Relaxed surfaces of Hf6Lu8O23 (P1)

Miller indices refer to the conventional cell with roughly a = 8.2 Å, b = 8.2 Å, c = 8.2 Å, alpha = 72.1°, beta = 72.1°, gamma = 72.1°. A slab's termination, or an adsorbate's site, needn't be the most stable one. Unless it was free, the lattice is the bulk crystal's, which may come from another functional.

A (111) slab (12 Hf, 16 Lu and 46 O atoms), relaxed in r2SCAN with the first 31 atoms held:
74
Lattice="9.5696 0 0 -4.7808 8.322 0 0 0 27.1412" pbc="T T F"
Hf 3.932 0.761 11.497
Hf 7.042 3.311 11.546
Lu 3.327 4.614 11.481
Hf -0.005 5.651 11.685
Lu 0.779 2.226 11.833
Lu -3.362 6.646 11.828
Hf 2.521 8.061 11.884
O 8.222 1.596 12.139
O 3.958 6.651 12.134
O 1.953 0.37 12.195
O -1.811 5.251 12.64
O 0.694 7.399 12.629
O 1.031 4.286 12.815
O 4.111 1.219 13.551
O 6.544 3.15 13.59
O 3.511 4.221 13.67
O 2.852 8.128 14.044
O 0.715 1.967 14.102
O -3.628 6.851 14.054
Lu 2.199 0.407 14.454
Lu 8.086 1.857 14.535
Lu 3.965 6.224 14.499
Hf 4.764 2.877 14.635
Hf 1.444 3.827 14.842
Lu -2.259 5.291 14.808
Lu 0.787 7.773 14.837
O -1.206 7.175 15.198
O -0.619 3.874 15.345
O 1.886 5.778 15.378
O 5.885 1.469 15.636
O 5.384 4.558 15.65
O 1.915 0.503 7.822
O 8.105 1.373 7.856
O 1.158 3.978 8.026
O -1.861 5.28 8.236
O 0.78 7.504 8.178
Lu 2.143 5.802 8.461
Hf 0.058 0.114 8.569
Lu -0.827 3.4 8.58
Lu -1.412 7.361 8.573
Lu 2.474 2.433 8.874
Lu 5.639 4.986 8.923
Hf 6.371 0.883 9.015
O 3.613 4.328 9.223
O 4.248 1.105 9.435
O 6.642 2.926 9.499
O 0.556 1.765 9.715
O -3.74 6.99 9.668
O 3.071 8.118 9.892
O 1.689 5.81 10.599
O -0.705 3.913 10.737
O -1.178 7.141 10.755
O 2.859 2.524 11.153
O 5.536 4.614 11.191
O 2.928 2.685 15.747
O 1.715 0.502 16.647
O 4.097 6.744 16.63
O 8.38 1.525 16.696
O 1.131 4.165 17.198
O -1.806 5.292 17.166
O 0.724 7.348 17.183
Hf -0.828 3.429 17.417
Hf 2.344 6.075 17.435
Lu -1.522 7.457 17.427
Hf 2.482 2.52 17.748
Hf 0.014 0.065 17.836
Lu 6.23 1.09 17.779
Lu 5.642 4.945 17.799
O 3.984 1.241 18.171
O 3.481 4.367 18.172
O 6.839 3.129 18.28
O 0.609 2.009 18.541
O -3.5 6.985 18.544
O 2.907 7.854 18.564

A (111) slab (12 Hf, 16 Lu and 46 O atoms), relaxed in r2SCAN with the first 31 atoms held:
74
Lattice="9.5696 0 0 -4.7808 8.322 0 0 0 27.0609" pbc="T T F"
O 4.111 1.219 11.372
O 6.544 3.15 11.411
O 3.511 4.221 11.491
O 0.715 1.967 11.923
O -3.628 6.851 11.875
O 2.852 8.128 11.865
Lu 2.199 0.407 12.276
Lu 3.965 6.224 12.321
Lu 8.086 1.857 12.356
Hf 4.764 2.877 12.457
Lu -2.259 5.291 12.63
Hf 1.444 3.827 12.663
Lu 0.787 7.773 12.658
O -1.206 7.175 13.019
O -0.619 3.874 13.166
O 1.886 5.778 13.2
O 5.885 1.469 13.457
O 5.384 4.558 13.471
O 2.945 2.679 13.59
O 1.691 0.359 14.42
O 8.392 1.626 14.532
O 4.059 6.749 14.485
O -1.911 5.337 14.938
O 0.743 7.412 14.95
Hf -0.865 3.575 15.289
Hf 2.245 6.125 15.337
Lu -1.469 7.428 15.272
Hf -0.021 0.143 15.477
Lu 6.192 1.138 15.619
Lu 5.552 5.04 15.624
Hf 2.505 2.553 15.675
O -0.726 3.802 8.574
O 1.844 6.186 8.587
O -1.233 7.222 8.618
O 2.939 2.524 8.873
O 5.535 4.516 8.944
O 5.899 1.355 9.021
Hf -0.025 5.666 9.319
Hf 3.902 0.804 9.395
Hf 7.031 3.262 9.432
Lu 3.315 4.641 9.354
Lu 0.775 2.305 9.716
Lu -3.306 6.609 9.699
Hf 2.417 7.985 9.79
O 8.303 1.511 9.931
O 4.03 6.706 9.926
O 1.872 0.399 9.992
O -1.785 5.247 10.447
O 1.089 4.32 10.537
O 0.631 7.343 10.523
O 3.942 1.131 15.89
O 3.411 4.423 15.891
O 6.762 3.181 15.969
O 0.674 1.895 16.403
O 2.965 8.083 16.445
O -3.702 7.058 16.492
O -0.627 4.046 17.316
O 1.694 5.952 17.299
O -1.22 6.995 17.41
O 5.885 1.423 17.838
O 2.868 2.63 17.786
O 5.447 4.738 17.837
Lu 3.91 0.618 18.239
Lu 7.047 3.279 18.186
Lu 3.205 4.737 18.267
Hf -3.514 6.739 18.515
Lu 0.763 2.31 18.599
Hf 0.003 5.732 18.578
Lu 2.514 8.186 18.614
O 1.773 0.321 18.956
O 8.339 1.692 19.004
O 4.106 6.696 19.028
O 0.546 7.508 19.349
O 1.286 4.316 19.356

A (1-12) slab (24 Hf, 32 Lu and 92 O atoms), relaxed in r2SCAN with the first 71 atoms held:
148
Lattice="12.6353 0 0 -3.2642 12.7201 0 0 0 26.0554" pbc="T T F"
O 7.463 5.149 10.637
O 7.526 1.889 10.667
O 4.004 3.784 10.691
O 1.373 5.119 10.672
O 1.122 2.164 10.789
O 10.285 7.4 10.823
O 4.051 10.594 10.888
O 3.92 7.191 10.976
O -2.327 10.56 10.995
O 7.579 9.031 11.075
O 1.395 8.954 11.189
Lu -1.251 5.477 11.333
Hf 5.236 5.461 11.285
Lu 11.654 2.042 11.52
Lu -0.884 8.948 11.464
Lu 5.423 8.919 11.463
Hf 2.065 10.862 11.535
Hf 8.349 10.885 11.534
Lu 1.863 0.041 11.638
Hf 8.266 0.115 11.647
Lu 5.366 1.991 11.56
Hf 1.947 6.941 11.555
Lu 8.309 7.004 11.561
Hf 2.248 3.524 11.789
Lu 8.522 3.561 11.76
O 2.927 12.716 12.034
O 12.341 0.011 12.14
O 6.375 11.289 12.076
O 9.653 1.565 12.189
O 3.327 1.663 12.182
O 0.084 11.186 12.17
O 6.188 6.904 12.322
O -0.041 7.003 12.317
O 6.06 3.906 12.449
O -0.279 3.893 12.519
O 9.542 5.373 12.505
O 5.068 9.107 13.536
O 2.228 7.322 13.625
O -1.294 9.217 13.649
O 2.165 10.582 13.596
O 8.711 10.552 13.63
O 8.459 7.597 13.747
O 8.252 0.114 13.781
O 2.017 3.308 13.846
O -1.378 12.625 13.934
O 5.545 1.744 14.033
O 8.275 3.273 13.953
O 11.997 1.667 14.147
Hf -0.062 10.895 14.243
Lu 6.087 10.91 14.291
Lu 3.39 1.632 14.421
Lu 9.717 1.662 14.423
Hf 0.031 3.576 14.493
Hf 6.315 3.598 14.493
Lu 0.068 7.424 14.518
Lu 6.356 7.475 14.478
Lu 3.011 12.437 14.519
Hf 9.285 12.375 14.513
Hf 2.968 5.548 14.605
Lu 9.201 5.475 14.596
Lu 3.224 8.995 14.718
Hf 9.585 8.957 14.747
O 4.341 4.002 15.035
O 0.893 5.43 14.992
O 10.686 3.9 15.128
O 7.044 5.445 15.098
O 4.355 6.998 15.148
O 10.664 7.097 15.14
O 0.891 12.338 15.281
O 7.296 12.437 15.275
O 0.762 9.34 15.407
O -0.132 10.939 7.59
O 9.213 12.654 7.594
O 6.159 11.067 7.847
O 9.294 1.722 7.926
O 3.014 2.026 7.859
O 9.419 9.058 7.909
O 3.446 12.471 7.896
O 2.966 5.244 8.034
O 3.124 9.351 8.006
O 6.708 3.494 8.113
O 0.177 3.629 8.092
O 9.339 5.279 8.06
Hf 10.605 0.044 8.358
Lu 3.985 0.075 8.364
Lu 4.376 3.509 8.521
Lu 10.649 3.5 8.479
Lu 0.971 1.59 8.567
Lu -2.059 10.834 8.6
Hf 7.348 1.45 8.674
Hf 1.082 5.345 8.712
Hf 7.425 5.311 8.699
Lu 3.804 7.34 8.742
Lu 1.053 9.474 8.654
Hf 4.352 10.821 8.743
Hf 10.182 7.375 8.802
Lu 7.43 9.364 8.771
O -0.894 5.956 9.039
O 5.407 5.759 9.18
O 8.073 7.243 9.164
O 1.676 7.281 9.219
O -0.953 8.84 9.214
O 5.392 8.851 9.222
O 11.473 1.547 9.425
O 5.265 1.616 9.378
O -1.133 12.661 9.486
O 8.134 11.259 9.562
O 1.575 11.276 9.666
O 10.341 3.729 10.52
O 7.103 9.352 15.432
O 4.267 10.758 15.498
O 0.49 3.186 16.382
O 0.198 0.003 16.502
O 6.7 3.241 16.489
O 6.423 0.213 16.598
O 3.105 1.796 16.569
O 9.205 1.89 16.554
O 2.981 5.54 16.754
O 9.346 8.742 16.784
O 9.182 5.487 16.853
O 0.32 7.193 17.033
O 2.923 8.626 16.979
O 6.8 7.181 17.091
Hf 10.376 3.567 17.317
Hf 7.201 5.074 17.26
Lu 4.503 7.103 17.33
Lu 10.805 7.06 17.327
Hf 7.298 9.149 17.35
Lu 10.518 0.206 17.439
Lu 0.98 4.993 17.388
Hf 0.932 9.146 17.354
Hf -2.33 10.94 17.442
Lu 4.278 0.15 17.473
Lu 4.046 3.569 17.502
Lu 3.956 10.909 17.576
Hf 7.326 1.604 17.704
Lu 1.179 1.694 17.709
O -1.014 9.38 17.941
O -1.124 5.086 18.02
O 5.43 9.331 17.977
O 1.792 10.866 18.025
O 8.268 10.883 17.999
O 11.428 1.995 18.114
O 5.382 5.226 18.101
O -1.089 12.339 18.148
O 5.187 12.645 18.264
O 5.397 1.81 18.391
O 2.135 3.508 18.495

A (-121) slab (24 Hf, 32 Lu and 92 O atoms), relaxed in r2SCAN with the first 67 atoms held:
148
Lattice="12.5401 0 0 3.2014 12.7568 0 0 0 26.1249" pbc="T T F"
O 10.389 3.868 10.775
O 13.818 9.248 10.799
O 13.768 12.489 10.839
O 7.646 9.276 10.885
O 7.462 12.518 11.032
O 10.205 10.837 11.072
O 3.917 10.894 11.116
Lu 6.43 7.344 11.298
Lu 12.672 7.333 11.289
Hf 9.54 8.868 11.441
Lu 12.397 10.862 11.438
Hf 6.219 3.918 11.466
Lu 12.477 3.863 11.497
Lu 6.107 10.796 11.452
Hf 9.466 12.73 11.527
Hf 3.21 12.752 11.495
Hf 3.416 1.933 11.643
Lu 9.622 1.92 11.603
Lu 3.262 8.85 11.616
Hf 3.018 5.414 11.727
Lu 9.371 5.418 11.804
O 5.505 1.953 11.898
O 1.935 0.467 12.023
O 8.214 0.295 12.109
O 11.803 1.842 12.101
O 2.063 3.511 12.077
O 8.052 3.448 12.197
O 5.346 8.832 12.333
O 5.473 5.631 12.381
O 11.475 8.855 12.412
O 11.732 5.719 12.474
O 2.014 7.148 12.463
O 8.402 7.362 12.561
O 12.719 10.927 13.571
O 6.53 10.984 13.566
O 9.181 12.383 13.564
O 15.492 12.518 13.571
O 3.099 9.307 13.747
O 3.326 1.931 13.771
O 3.276 5.172 13.811
O 9.694 1.959 13.857
O 12.253 3.52 14.044
O 9.51 5.201 14.004
O 5.965 3.577 14.088
Lu 2.18 0.016 14.261
Lu 8.478 0.027 14.27
Hf 11.589 1.551 14.413
Lu 1.905 3.545 14.41
Lu 8.155 3.479 14.424
Hf 11.468 9.358 14.438
Hf 5.258 5.435 14.467
Hf 11.514 5.413 14.499
Lu 5.186 9.302 14.469
Lu 5.31 1.532 14.588
Lu 2.332 7.359 14.575
Hf 8.666 7.373 14.615
Hf 8.268 10.854 14.699
Lu 14.62 10.858 14.776
O 10.755 7.392 14.87
O 7.184 5.906 14.995
O 7.313 8.951 15.049
O 13.463 5.735 15.081
O 4.513 7.282 15.073
O 13.302 8.887 15.169
O 7.394 1.515 15.305
O 0.983 1.538 15.384
O 10.722 11.071 15.353
O 8.439 0.063 7.623
O 5.042 1.879 7.71
O 5.26 12.684 7.675
O 11.325 1.543 7.795
O 2.319 3.792 7.789
O 8.391 3.813 7.866
O 8.434 11.074 7.871
O 8.563 7.096 8.005
O 4.88 5.372 8.066
O 11.28 5.453 8.058
O 2.226 7.216 8.055
Lu 1.061 1.874 8.254
Lu 7.313 1.923 8.286
Lu 13.467 5.347 8.455
Lu 7.154 5.43 8.475
Hf 10.171 0.066 8.634
Hf 4.16 3.417 8.601
Lu 10.457 3.406 8.618
Lu 10.412 11.253 8.642
Hf 4.146 7.171 8.701
Hf 10.45 7.186 8.671
Lu 7.686 9.208 8.663
Lu 7.307 12.748 8.658
Hf 13.993 9.195 8.779
Hf 4.208 11.334 8.751
O 12.408 7.812 9.007
O 6.101 7.664 9.058
O 3.518 9.221 9.063
O 12.557 10.761 9.077
O 9.837 9.123 9.216
O 6.057 10.695 9.234
O 12.643 3.448 9.351
O 6.471 0.306 9.532
O 9.216 1.703 9.491
O 6.179 3.479 9.514
O 0.379 0.287 9.555
O 3.057 1.893 9.605
O 13.851 5.587 10.535
O 7.483 5.538 10.58
O 3.969 6.933 10.631
O 10.294 7.034 10.64
O 4.411 11.206 15.424
O 7.236 12.558 15.473
O 13.644 12.74 15.476
O 4.912 5.074 16.417
O 11.205 5.133 16.482
O 2.212 3.619 16.559
O 8.576 3.659 16.563
O 5.131 1.938 16.698
O 2.382 7.448 16.811
O 8.623 7.4 16.757
O 8.527 10.585 16.763
O 4.836 9.034 16.959
O 14.801 10.551 17.064
Hf 4.336 6.856 17.252
Lu 7.032 8.96 17.293
O 11.122 9.121 17.348
Hf 4.272 10.966 17.348
Hf 10.533 11.044 17.343
Hf 10.692 0.192 17.447
Hf 1.067 2.056 17.382
Lu 13.802 5.501 17.376
Lu 13.343 8.892 17.361
Lu 7.246 1.994 17.464
Lu 7.5 5.377 17.487
Lu 10.587 6.894 17.544
Lu 4.307 0.025 17.577
Hf 10.417 3.585 17.635
Lu 4.202 3.544 17.8
O 12.387 11.612 17.771
O 0.181 0.129 17.878
O 6.185 7.071 18.063
O 6.141 11.078 18.051
O 9.655 12.717 18.111
O 2.847 1.59 18.216
O 9.637 1.727 18.191
O 12.466 3.482 18.208
O 12.615 7.052 18.209
O 6.363 3.712 18.352
O 3.27 5.526 18.37
O 9.511 5.238 18.501

A (21-1) slab (24 Hf, 32 Lu and 92 O atoms), relaxed in r2SCAN with the first 66 atoms held:
148
Lattice="12.5642 0 0 -3.2244 12.8002 0 0 0 26.2168" pbc="T T F"
O 5.006 9.073 10.801
O 8.261 0.271 10.892
O 8.345 7.583 10.866
O 1.899 0.178 11
O 8.275 3.218 11.039
O 2.276 7.522 11.008
O 1.988 3.431 11.133
O 5.533 1.817 11.171
O 11.694 1.782 11.151
Lu 6.165 11.006 11.428
Lu -0.165 11.056 11.414
Lu 3.343 1.732 11.557
Hf 9.656 1.675 11.558
Hf -0.019 3.644 11.644
Hf 6.261 3.684 11.641
Hf 6.333 7.558 11.576
Hf 2.865 5.524 11.701
Lu 0.077 7.596 11.679
Lu 2.993 12.569 11.655
Lu 9.284 12.563 11.685
Lu 9.215 5.679 11.752
Hf 3.214 9.116 11.94
Lu 9.476 9.108 11.866
O 0.803 5.529 12.092
O 6.971 5.603 12.052
O 4.287 4.046 12.195
O 10.642 4.058 12.193
O 10.646 7.236 12.305
O 7.177 12.62 12.442
O 7.066 9.305 12.513
O 0.907 9.458 12.544
O 0.929 12.563 12.516
O 4.234 10.879 12.564
O -2 10.907 12.684
O 9.297 1.974 13.533
O 0.326 3.279 13.633
O 6.499 3.433 13.671
O 6.307 0.273 13.822
O 2.967 1.763 13.758
O 2.999 5.761 13.849
O 0.238 0.211 13.964
O 9.201 5.667 13.956
O 3.012 8.707 13.995
O 0.271 7.306 14.127
O 6.431 7.271 14.107
O 9.29 8.92 14.089
Lu 4.126 3.695 14.385
Lu 10.361 3.746 14.371
Hf 4.294 0.248 14.532
Hf 4.394 7.165 14.514
Lu 10.644 7.221 14.514
Lu 10.603 0.285 14.635
Lu 0.955 5.258 14.612
Lu 7.246 5.252 14.641
Hf 7.283 9.133 14.6
Hf 0.999 9.174 14.597
Hf -2.397 11.014 14.658
Lu 3.953 11.168 14.708
Lu 7.438 1.798 14.823
Hf 1.176 1.805 14.896
O 8.105 11.018 15.048
O 1.709 11.092 15.008
O 5.38 9.548 15.149
O -0.976 9.535 15.152
O 5.384 12.726 15.261
O 5.139 5.309 15.398
O 4.218 3.708 7.742
O 7.528 5.263 7.838
O 10.295 3.405 7.908
O 1.109 5.401 7.855
O 4.075 7.488 7.913
O 10.432 7.575 7.975
O 0.859 2.035 8.061
O 4.012 10.883 8.105
O 7.548 1.899 8.201
O 1.131 9.133 8.159
O 7.508 9.129 8.169
O -2.278 10.561 8.264
Lu 5.183 5.533 8.393
Lu -1.017 5.581 8.447
Lu 5.347 9.035 8.618
Lu 2.253 3.659 8.686
Lu 2.081 7.07 8.716
Lu 8.334 7.082 8.71
Hf -0.921 9 8.674
Lu 1.804 0.179 8.842
Lu 5.35 2.183 8.819
Hf 2.073 10.866 8.78
Hf 8.361 10.881 8.801
Hf 8.046 0.029 8.865
Hf 11.559 2.169 8.867
Hf 8.446 3.732 8.854
O 12.13 0.042 9.127
O 6.317 11.363 9.233
O 0.174 11.456 9.18
O 6.001 0.005 9.26
O 3.323 1.678 9.326
O -0.081 7.178 9.55
O 6.174 3.988 9.639
O 9.542 5.378 9.603
O 6.185 7.108 9.597
O -0.35 3.914 9.67
O 3.312 5.432 9.723
O -1.224 9.3 10.614
O 2.346 10.56 10.679
O 8.502 10.713 10.747
O 5.057 2.07 15.449
O -1.086 5.239 15.424
O 11.427 2.184 15.481
O 2.234 3.523 15.569
O 8.518 3.538 15.648
O 4.047 7.442 16.516
O 7.735 8.728 16.487
O 1.225 8.835 16.58
O 1.106 5.686 16.73
O 10.306 7.221 16.745
O -2.272 11.391 16.719
O 7.581 5.668 16.835
O 4.533 0.01 16.887
O 0.952 1.405 16.935
O 3.927 11.192 16.93
O 10.906 0.091 17.092
O 7.16 1.468 17.151
Hf -0.725 12.747 17.324
Hf 5.2 1.925 17.407
Hf 11.45 2.031 17.432
Hf -0.883 5.749 17.428
Lu 8.271 10.701 17.413
Lu 5.484 12.677 17.435
Lu -1.148 9.104 17.525
Lu 5.01 9.255 17.539
Lu 1.943 10.631 17.486
Hf 8.145 3.726 17.561
Lu 5.286 5.798 17.565
Lu 1.994 3.803 17.678
Hf 8.338 7.395 17.836
Lu 2.16 7.286 17.858
O 9.562 2.276 18.042
O 6.086 3.714 17.996
O 3.283 1.929 18.098
O -0.205 3.775 18.073
O 6.324 10.829 18.196
O -0.118 10.982 18.175
O 3.299 5.364 18.318
O -0.127 7.317 18.406
O 6.38 7.49 18.408
O 3.096 9.121 18.545
O 9.384 9.088 18.455
